Relaxed structures: amorphous Hf58Sr23Si19 oxynitride with 6% N

A learned potential made each cell by melting and quenching, and DFT then relaxed it at 0 K.

A cell of the glass, with its volume free (Hf21N4O58Si7Sr8), relaxed in r2SCAN+rVV10:
98
Lattice="11.0944 0 0 0 11.0944 0 0 0 11.0944" pbc="T T T"
Sr 9.158 5.299 0.039
O 5.287 8.176 0.015
N 4.488 5.509 0.475
O 7.107 6.59 0.504
Si 1.392 3.995 0.634
Hf 7.321 8.748 0.574
O 1.284 5.647 0.806
O 6.324 0.411 0.939
Sr 9.443 1.229 1.085
O 0.093 3.338 1.259
O 2.876 3.682 1.31
O 3.642 10.334 1.352
Hf 4.541 1.074 1.603
O 8.729 3.557 1.626
O 3.242 7.815 1.604
Sr 10.799 8.508 1.825
O 8.529 9.858 1.76
Hf 2.962 5.867 2.021
O 0.183 10.887 2.01
Sr 6.637 4.491 2.296
O 9.463 6.254 2.36
O 6.229 8.91 2.388
O 5.116 2.678 2.563
Hf 4.248 9.084 2.843
O 2.753 1.489 2.998
Hf 10.104 4.212 2.953
O 4.448 5.073 3.195
O 5.062 11.019 3.445
Hf 1.319 0.146 3.482
O 1.755 4.507 3.468
Hf 7.54 10.128 3.485
Hf 3.482 3.266 3.635
O 8.746 0.622 3.762
O 2.365 9.558 3.762
O 6.552 6.413 4.023
O 2.774 6.833 3.993
O 8.411 4.477 4.135
O 10.47 2.609 4.155
Hf 8.526 6.523 4.198
O 8.582 8.675 4.309
O 10.65 5.624 4.556
O 4.641 8.306 4.736
Si 9.898 1.201 4.79
Hf 4.726 6.241 4.839
Si 4.953 0.554 4.968
N 0.075 0.137 5.086
O 4.587 2.148 5.149
Hf 1.436 5.648 5.234
O 6.511 0.266 5.385
O 3.481 4.416 5.436
Hf 2.719 8.578 5.548
O 0.945 7.702 5.789
O 3.76 10.856 5.751
O 9.107 1.65 6.212
Sr 10.14 9.156 6.193
Sr 9.599 4.128 6.252
O 8.574 6.424 6.263
O 3.203 6.689 6.479
O 5.601 5.745 6.696
O 0.892 4.515 6.837
Hf 4.37 3.487 6.977
Hf 7.427 0.951 7.145
O 6.347 3.011 7.336
O 3.434 9.011 7.413
O 8.117 10.162 7.39
O 6.178 8.284 7.579
O 3.326 1.989 7.698
Hf 7.271 6.214 7.696
Hf 3.629 11.018 7.844
O 5.622 0.328 7.942
Hf 4.386 7.274 7.993
Sr 0.957 2.303 8.254
O 1.634 11.041 8.305
Si 7.296 9.174 8.394
O 8.078 4.512 8.54
O 3.803 4.598 8.559
O 8.308 7.815 8.609
O 10.539 9.015 8.694
Sr 1.514 5.844 8.818
Si 7.057 3.227 8.87
N 7.62 1.672 9.162
O 5.86 6.396 9.293
O 10.364 6.369 9.292
Si 9.746 7.82 9.444
O 3.191 7.424 9.542
Hf 0.46 10.419 9.7
O 4.13 10.413 9.751
N 7.092 9.812 9.915
Hf 6.047 0.505 10.026
O 6.046 3.718 10.018
O 10.74 0.995 10.068
O 1.777 3.705 10.157
Hf 4.055 3.824 10.462
O 4.376 1.804 10.809
Si 5.599 6.567 10.911
Hf 3.33 8.952 10.901
O 9.323 8.136 10.975
O 1.332 9.209 10.991

A cell of the glass, with its volume free (Hf22N4O61Si7Sr9), relaxed in r2SCAN+rVV10:
103
Lattice="11.1958 0 0 0 11.1958 0 0 0 11.1958" pbc="T T T"
O 10.798 4.43 0.126
O 8.151 4.81 0.141
Si 3.102 10.057 0.308
O 3.048 7.385 0.445
Sr 5.993 3.348 0.72
O 5.221 1.102 0.948
O 1.739 9.467 1.016
Si 6.587 0.23 1.084
O 10.505 0.718 1.224
Si 9.521 4.771 1.151
Sr 10.589 9.529 1.232
Hf 3.265 1.481 1.54
O 7.576 1.473 1.577
O 1.552 2.922 1.571
O 4.604 5.932 1.735
O 3.746 10.552 1.801
Sr 7.434 7.663 1.893
Si 3.133 6.778 1.953
O 1.992 5.64 2.135
O 9.429 6.105 2.065
N 9.575 3.4 2.23
O 6.688 10.215 2.164
Hf 11.175 1.985 2.522
O 1.786 0.703 2.884
O 3.929 2.879 2.878
O 3.083 7.894 3.125
Hf 2.312 9.853 3.088
Hf 8.184 2.191 3.278
Hf 2.426 4.131 3.368
O 0.373 9.472 3.475
O 6.555 3.202 3.686
O 8.714 9.05 3.81
O 10.083 1.426 4.17
O 0.893 3.292 4.192
Sr 5.544 5.317 4.187
Sr 9.907 5.07 4.347
Hf 6.829 10.077 4.289
O 6.049 8.089 4.43
N 7.55 0.87 4.737
O 3.11 5.235 4.861
Hf 10.375 8.891 4.94
O 7.717 5.94 5.037
O 5.207 11.11 5.001
O 2.683 10.095 5.084
O 11.092 6.995 5.183
Sr 1.378 1.088 5.284
Hf 5.639 2.04 5.288
Sr 2.692 7.648 5.729
O 3.681 1.727 5.866
Hf 9.138 1.16 6.033
Hf 7.165 7.477 6.046
O 8.681 3.129 6.226
O 5.438 3.949 6.204
O 7.293 9.575 6.195
O 10.059 10.494 6.292
Hf 3.911 10.871 6.545
O 9.105 7.958 6.557
O 0.678 8.791 6.681
O 11.048 1.897 6.833
O 10.311 5.001 6.895
Sr 2.534 4.156 7.046
O 6.278 1.727 7.179
O 4.375 8.995 7.18
Hf 10.797 6.95 7.257
Si 9.194 4 7.505
O 2.169 0.277 7.66
Hf 8.628 9.681 7.738
O 8.411 0.495 7.923
O 1.395 6.462 8.031
O 6.638 7.147 8.024
Hf 5.983 3.542 8.11
O 7.84 4.632 8.182
Hf 0.652 10.128 8.212
Si 11.159 2.041 8.44
O 4.088 3.08 8.496
O 4.628 0.208 8.56
O 9.834 3.046 8.708
O 6.938 9.686 8.826
Hf 6.599 0.552 8.919
N 10.216 8.906 8.885
O 9.556 6.393 8.992
Hf 5.209 8.633 8.988
O 10.904 0.582 9.129
N 1.342 2.738 9.123
O 3.893 7.075 9.123
Hf 3.115 1.534 9.283
O 1.877 9.192 9.376
O 6.749 2.365 9.715
Hf 7.563 6.115 9.723
O 5.809 4.853 9.835
Hf 1.88 7.271 9.836
Si 9.954 7.653 9.983
O 2.559 5.296 10.327
O 4.303 9.475 10.6
Hf 4.499 6.069 10.738
O 6.084 7.301 10.661
Sr 9.121 1.842 10.812
O 0.11 7.388 10.83
O 7.246 11.144 10.836
O 2.662 0.343 10.922
Hf 1.474 3.804 10.911
O 8.622 7.718 10.896
O 3.377 2.746 11.053

A cell of the glass, with its volume free (Hf22N4O61Si7Sr9), relaxed in r2SCAN+rVV10:
103
Lattice="11.18 0 0 0 11.18 0 0 0 11.18" pbc="T T T"
O 1.445 1.867 0.065
O 10.496 3.086 0.137
Si 3.23 7.597 0.126
Hf 0.868 10.887 0.079
Hf 6.823 2.788 0.223
O 8.097 6.309 0.182
Sr 6.451 10.447 0.244
O 8.136 1.181 0.341
Sr 3.723 1.329 0.303
Hf 6.179 6.824 0.549
Si 0.384 7.519 0.54
O 2.874 4.087 0.583
O 1.88 7.06 0.979
O 3.793 8.839 0.982
O 6.085 4.665 1.052
Hf 1.028 3.491 1.191
O 8.428 3.583 1.545
O 6.623 8.52 1.517
O 10.632 11.145 1.523
Hf 9.607 1.704 1.598
O 5.433 2.334 1.572
O 2.138 11.164 1.714
O 10.8 5.026 1.802
O 10.771 7.619 1.991
O 5.067 11.062 2.132
Hf 4.288 4.342 2.233
O 0.238 2.432 2.647
O 3.146 2.618 2.729
O 8.964 9.394 2.708
Hf 3.447 9.933 2.724
Si 10.465 6.241 2.822
O 6.326 6.396 2.812
Hf 7.355 4.631 2.935
Hf 7.655 8.048 3.112
O 1.525 8.954 3.082
O 8.893 6.335 3.187
Hf 10.822 9.749 3.286
O 8.744 1.401 3.359
Hf 4.964 1.492 3.406
N 3.369 5.537 3.56
Hf 1.798 1.349 3.771
N 5.711 3.65 3.814
Hf 2.332 7.194 3.879
O 0.266 6.189 4.116
O 3.928 8.441 4.109
N 3.504 0.27 4.245
O 0.265 0.116 4.343
O 8.237 4.139 4.622
Si 8.131 0.826 4.747
O 6.472 0.937 4.732
O 6.959 8.41 4.936
Sr 10.388 3.158 5.106
O 10.565 8.694 5.089
O 8.677 10.569 5.108
O 1.491 2.567 5.218
Sr 5.35 6.548 5.159
Hf 6.723 3.201 5.697
Sr 2.824 4.28 5.937
O 2.112 7.045 5.86
O 8.494 1.85 5.957
Sr 4.916 10.052 5.956
Hf 11.06 6.983 6.131
O 4.761 2.814 6.436
Hf 8.459 9.012 6.358
O 6.607 5.003 6.574
Sr 0.351 10.478 6.673
O 0.095 4.999 6.787
O 9.204 7.2 6.81
O 2.691 9.701 7.417
O 4.729 7.828 7.595
O 1.856 0.953 7.74
O 6.875 9.186 7.652
O 6.995 2.744 7.815
O 0.556 7.856 7.782
O 9.435 10.001 7.783
Hf 2.62 7.639 7.899
O 4.459 0.325 8.036
O 10.654 2.772 8.026
O 3.022 5.666 8.132
Hf 5.039 2.281 8.347
Si 10.924 4.389 8.257
Si 2.931 11.032 8.327
Hf 7.205 4.773 8.46
Si 6.065 8.059 8.532
Sr 8.816 1.174 8.658
O 7.008 6.726 8.685
O 9.605 5.138 8.882
Hf 1.102 2.096 9.225
Sr 9.621 7.873 9.202
O 3.228 2.747 9.274
O 1.003 4.248 9.327
O 5.369 4.261 9.279
O 11.032 0.557 9.725
Hf 3.475 4.793 9.84
O 2.641 7.973 9.839
O 2.558 10.941 9.912
O 5.86 1.536 10.124
O 8.006 3.766 10.092
O 5.944 8.445 10.106
O 10.84 6.432 10.781
O 0.242 8.97 11.033
Hf 9.453 4.877 11.093
N 4.263 6.273 11.155

A cell of the glass, with its volume free (Hf22N4O60Si7Sr8), relaxed in r2SCAN+rVV10:
101
Lattice="11.273 0 0 0 11.273 0 0 0 11.273" pbc="T T T"
Hf 7.255 6.507 0.136
O 0.003 11.242 0.256
Sr 10.913 8.319 0.482
O 2.551 1.565 0.712
O 8.958 9.763 0.682
O 3.872 10.419 0.664
Hf 9.529 0.549 0.773
O 5.417 6.248 1.099
Si 7.481 9.189 1.063
O 6.508 10.487 1.225
O 10.086 2.484 1.26
Sr 1.047 3.613 1.312
O 7.297 2.497 1.456
O 2.995 5.459 1.557
Sr 3.702 8.175 1.599
O 7.797 5.201 1.736
O 1.463 9.515 1.97
N 7.372 7.836 2.059
Hf 8.846 3.579 2.317
O 9.35 0.138 2.757
O 10.525 4.83 2.769
Hf 6.372 6.149 2.938
Sr 2.604 0.476 2.958
O 10.648 7.606 2.965
Sr 5.915 1.959 3.497
O 5.154 4.404 3.515
Hf 3.261 5.15 3.504
Si 10.987 6.121 3.623
O 4.556 6.959 3.589
O 0.33 1.326 3.727
O 2.112 3.509 3.656
O 1.363 6.377 3.699
Hf 1.094 8.637 3.779
Si 10.403 0.246 3.947
O 8.075 2.88 3.981
O 3.059 9.375 3.969
O 4.611 0.085 4.4
Sr 8.743 8.415 4.378
O 11.094 10.096 4.375
O 6.929 6.74 4.784
O 10.255 6.155 5.09
Si 4.063 10.035 5.09
Hf 0.923 2.699 5.204
O 9.481 0.546 5.276
O 10.229 3.269 5.505
O 3.405 5.79 5.551
Hf 5.125 6.977 5.578
O 5.092 8.955 5.749
O 2.639 1.923 5.826
Hf 8.466 2.291 5.85
N 1.329 8.168 5.796
O 6.475 1.79 6.036
O 1.01 4.483 6.262
O 3.019 10.344 6.407
O 9.23 9.278 6.564
O 0.345 1.254 6.713
Hf 10.124 4.897 6.738
Hf 1.75 6.342 6.733
Sr 4.006 3.691 6.85
O 8.205 4.006 6.844
Si 1.913 9.185 6.939
Hf 10.267 10.842 7.015
O 5.684 5.71 7.057
Hf 2.169 0.835 7.531
O 8.617 1.05 7.647
O 0.902 10.23 7.651
O 4.218 1.27 7.781
Hf 6.085 1.194 7.889
O 0.159 6.124 8.046
O 2.654 8.093 7.954
O 8.744 6.043 8.11
O 2.783 5.376 8.181
Hf 6.993 4.936 8.268
O 10.57 3.837 8.509
O 2.185 2.654 8.55
O 6.31 3.049 8.633
Sr 8.255 8.444 8.613
O 6.965 10.758 8.829
Hf 1.281 4.407 9.04
O 9.664 10.468 8.977
Si 8.451 0.259 9.107
O 4.367 9.275 9.489
O 2.502 0.378 9.568
Si 3.026 8.334 9.595
Hf 9.797 5.281 9.782
O 6.066 5.863 9.878
O 5.378 1.106 10.239
Hf 3.425 2.11 10.315
N 8.308 1.187 10.449
O 8.096 4.34 10.352
O 3.482 6.981 10.358
N 1.694 8.901 10.405
O 2.578 3.987 10.606
O 0.226 5.113 10.723
O 9.1 6.988 10.651
Hf 5.457 10.399 10.719
Hf 6.877 2.654 10.826
O 6.809 8.583 10.868
O 4.985 3.431 11.084
Hf 4.131 5.299 11.114
Hf 1.901 10.671 11.233

A cell of the glass, with its volume free (Hf22N4O61Si7Sr9), relaxed in r2SCAN+rVV10:
103
Lattice="11.3482 0 0 0 11.3482 0 0 0 11.3482" pbc="T T T"
O 9.243 1.181 0.073
O 5.489 6.683 0.18
O 8.657 7.219 0.412
O 7.123 3.447 0.603
Hf 5.867 10.289 0.726
O 10.731 10.064 1.002
Hf 7.562 1.551 1.086
Sr 2.607 7.71 1.109
O 8.114 10.399 1.058
N 4.088 2.832 1.234
O 10.5 3.685 1.151
Hf 5.122 4.74 1.156
O 0.696 1.135 1.267
Hf 7.006 7.378 1.526
O 0.735 6.183 1.801
O 6.012 0.593 1.922
Si 0.463 11.016 1.874
O 1.811 10.175 2.042
O 3.638 5.571 2.064
O 5.786 8.89 2.118
Sr 1.75 3.879 2.204
O 6.61 5.629 2.332
Hf 9.359 9.675 2.593
Sr 8.602 4.299 2.847
Hf 4.397 1.738 2.94
O 8.413 1.87 2.869
O 8.189 8.082 3.106
O 10.873 11.124 3.236
O 2.163 7.931 3.441
O 4.133 11.145 3.445
Hf 0.464 6.844 3.58
O 9.942 6.02 3.652
O 2.787 2.416 3.779
O 5.725 3.04 3.756
O 10.65 8.621 3.871
Hf 2.729 9.848 3.867
O 8.549 10.579 4.167
Sr 3.983 6.358 4.432
Sr 6.143 9.586 4.487
O 1.541 5.445 4.603
Hf 8.189 1.136 4.688
Hf 9.116 7.304 4.954
O 3.964 8.783 5.072
O 1.421 10.648 5.13
Si 6.085 3.477 5.291
Hf 10.711 10.538 5.364
O 6.446 0.468 5.519
O 7.647 2.977 5.49
O 5.884 5.058 5.534
O 7.129 7.6 5.559
O 9.88 1.044 5.733
Sr 2.133 1.716 5.872
O 8.716 5.473 6.008
O 11.081 6.997 6.035
O 9.534 9.056 6.127
O 5.132 2.59 6.315
O 3.918 0.26 6.521
Hf 1.21 5.667 6.548
Si 5.335 0.96 6.636
O 0.55 3.786 6.832
O 3.219 5.687 6.831
Hf 7.137 6.19 6.9
Sr 2.775 9.46 7.031
Sr 9.407 3.29 7.215
N 0.063 10.245 7.459
Hf 10.569 8.362 7.694
O 8.851 7.189 7.899
O 1.285 7.574 7.918
O 6.009 0.734 8.092
O 6.242 4.608 8.064
O 1.188 1.297 8.161
Hf 4.275 4.869 8.401
O 3.197 3.227 8.539
O 6.326 7.226 8.645
Hf 1.108 3.238 8.747
Si 0.698 11.185 8.707
O 4.386 9.593 8.764
O 1.29 5.303 8.865
O 7.736 2.369 9.095
O 8.31 11.072 9.105
Si 7.152 0.828 9.219
Si 1.81 6.804 9.272
O 3.472 6.7 9.369
O 2.006 10.374 9.354
O 10.627 3.197 9.507
O 9.783 8.761 9.67
Hf 8.116 7.486 9.763
Hf 6.981 4.017 9.93
O 8.305 5.444 9.866
Si 3.557 10.464 9.922
O 11.086 0.182 9.986
Hf 5.028 8.037 9.976
O 3.848 0.683 10.138
N 4.919 4.238 10.358
Hf 3.618 2.559 10.65
O 1.139 7.324 10.588
O 6.534 0.66 10.737
O 6.788 8.855 10.747
Hf 9.462 10.537 10.68
O 1.625 2.974 10.777
N 4.1 9.542 11.249
Hf 10.955 2.238 11.312
Sr 10.655 5.811 11.294

A cell of the glass, with its volume free (Hf21N4O60Si8Sr8), relaxed in r2SCAN+rVV10:
101
Lattice="11.1066 0 0 0 11.1066 0 0 0 11.1066" pbc="T T T"
O 10.181 2.63 0.217
Sr 10.656 5.207 0.194
O 8.976 7.168 0.236
O 1.943 3.815 0.391
O 5.622 10.83 0.397
Sr 4.528 1.878 0.638
O 2.532 6.816 0.644
O 5.919 7.198 0.818
Si 7.129 10.387 0.839
O 2.287 0.33 0.976
Hf 8.323 2.513 1.004
O 8.025 0.583 1.116
Hf 1.065 2.175 1.182
O 10.077 9.776 1.241
Sr 4.297 9.014 1.289
Hf 6.039 5.272 1.567
O 8.886 4.489 1.749
O 0.103 7.2 1.663
O 4.1 4.996 1.831
Hf 0.828 10.041 1.851
Si 1.669 7.133 2.025
O 6.367 3.136 2.166
O 7.041 9.542 2.256
O 2.668 2.376 2.508
O 0.326 3.787 2.496
O 2.175 8.615 2.542
O 0.38 0.791 2.651
Sr 8.994 7.862 2.791
O 9.256 2.345 2.907
Si 9.854 3.881 2.908
O 2.097 6.148 3.234
Hf 2.715 4.166 3.327
O 6.753 5.878 3.296
O 4.455 9.872 3.612
O 10.799 9.531 3.718
Si 5.877 2.846 3.766
O 5.6 1.242 3.934
Hf 6.371 10.364 3.974
Hf 9.952 0.742 4.07
O 4.462 3.588 4.112
O 9.684 4.744 4.256
Sr 3.151 0.761 4.394
O 8.137 0.196 4.464
Sr 3.581 7.757 4.643
O 6.998 3.402 4.786
Hf 7.63 5.398 5.036
O 1.709 3.894 5.13
O 8.669 7.077 5.064
O 6.709 8.98 5.28
Si 0.164 9.461 5.279
O 10.043 2.203 5.369
O 1.813 9.419 5.382
Hf 10.867 3.924 5.828
O 10.923 11.023 5.75
O 6.537 6.394 6.407
N 10.316 8.642 6.407
O 3.681 5.86 6.549
Sr 7.735 1.824 6.556
Hf 7.946 8.178 6.62
O 8.847 4.357 6.65
O 3.492 0.427 6.842
O 0.428 5.612 6.797
O 4.387 8.636 6.853
Hf 2.338 4.561 7.269
Hf 2.655 9.654 7.295
O 8.112 10.139 7.334
O 3.524 3.012 7.52
O 0.592 3.163 7.589
Hf 4.956 6.941 7.659
Hf 10.083 10.473 7.654
O 5.732 1.424 7.763
Hf 11.005 7.245 7.803
N 1.79 7.892 7.813
Si 4.129 1.562 7.885
Si 8.604 4.969 8.137
O 8.875 6.575 8.121
O 9.542 1.225 8.328
O 1.072 10.709 8.277
O 7.041 4.522 8.473
O 6.64 7.919 8.542
Sr 5.997 10.368 8.866
O 9.992 9.02 8.999
O 2.216 5.228 9.139
Hf 10.691 2.51 9.171
O 9.618 4.274 9.197
O 3.402 9.519 9.306
O 3.718 1.081 9.425
O 4.198 6.814 9.57
Hf 2.278 7.73 9.745
O 0.292 6.964 9.844
Si 6.559 4.034 9.972
Hf 2.093 10.99 10.035
O 0.991 1.574 10.251
O 7.301 2.653 10.404
Hf 7.236 7.352 10.437
N 5.004 4.027 10.515
O 7.576 9.378 10.743
Hf 3.341 5.059 10.814
Hf 10.411 8.515 10.836
O 7.246 5.255 10.881
N 1.29 9.261 10.983
